Relaxed crystal structures

Ba2MnReO6 (Fm-3m), relaxed in PBE:
{"group": "Fm-3m", "cell": {"a": 8.213}, "sites": [["Ba", "8c", 0.25, 0.25, 0.25], ["Mn", "4a", 0, 0, 0], ["Re", "4b", 0.5, 0.5, 0.5], ["O", "24e", 0.2642, 0, 0]]}

BaMnVF6 (R3), relaxed in PBE:
{"group": "R3", "cell": {"a": 5.917, "c": 14.273}, "sites": [["Ba", "3a", 0, 0, 0.253], ["Mn", "3a", 0, 0, 0.002], ["V", "3a", 0, 0, 0.5026], ["F", "9b", 0.4565, -0.0041, 0.2515], ["F", "9b", 0.5325, 0.0039, 0.7534]]}

BaNiMn2O6 (C2/m), relaxed in PBE:
{"group": "C2/m", "cell": {"a": 5.035, "b": 8.739, "c": 6.532, "beta": 108.19}, "sites": [["Ba", "2c", 0, 0, 0.5], ["Ni", "2b", 0, 0.5, 0], ["Mn", "4g", 0, 0.1674, 0], ["O", "4i", 0.2125, 0, 0.1649], ["O", "8j", 0.2424, 0.3243, 0.1637]]}

BaMnFe2O6 (C2/m), relaxed in PBE:
{"group": "C2/m", "cell": {"a": 5.098, "b": 8.948, "c": 6.447, "beta": 104.12}, "sites": [["Ba", "2c", 0, 0, 0.5], ["Mn", "2b", 0, 0.5, 0], ["Fe", "4g", 0, 0.1692, 0], ["O", "4i", 0.2304, 0, 0.1647], ["O", "8j", 0.2118, 0.3428, 0.1651]]}

BaCuMn2O6 (C2/m), relaxed in PBE:
{"group": "C2/m", "cell": {"a": 5.202, "b": 8.641, "c": 6.683, "beta": 110.79}, "sites": [["Ba", "2c", 0, 0, 0.5], ["Cu", "2b", 0, 0.5, 0], ["Mn", "4g", 0, 0.1646, 0], ["O", "4i", 0.1939, 0, 0.1775], ["O", "8j", 0.2479, 0.3271, 0.1554]]}

BaNiMn2O6 (Cmcm), relaxed in PBE:
{"group": "Cmcm", "cell": {"a": 8.737, "b": 5.035, "c": 12.402}, "sites": [["Ba", "4c", 0, 0.3016, 0.25], ["Ni", "4a", 0, 0, 0], ["Mn", "8e", 0.3326, 0, 0], ["O", "8f", 0, 0.6458, 0.0825], ["O", "16h", 0.1756, 0.1761, 0.0819]]}
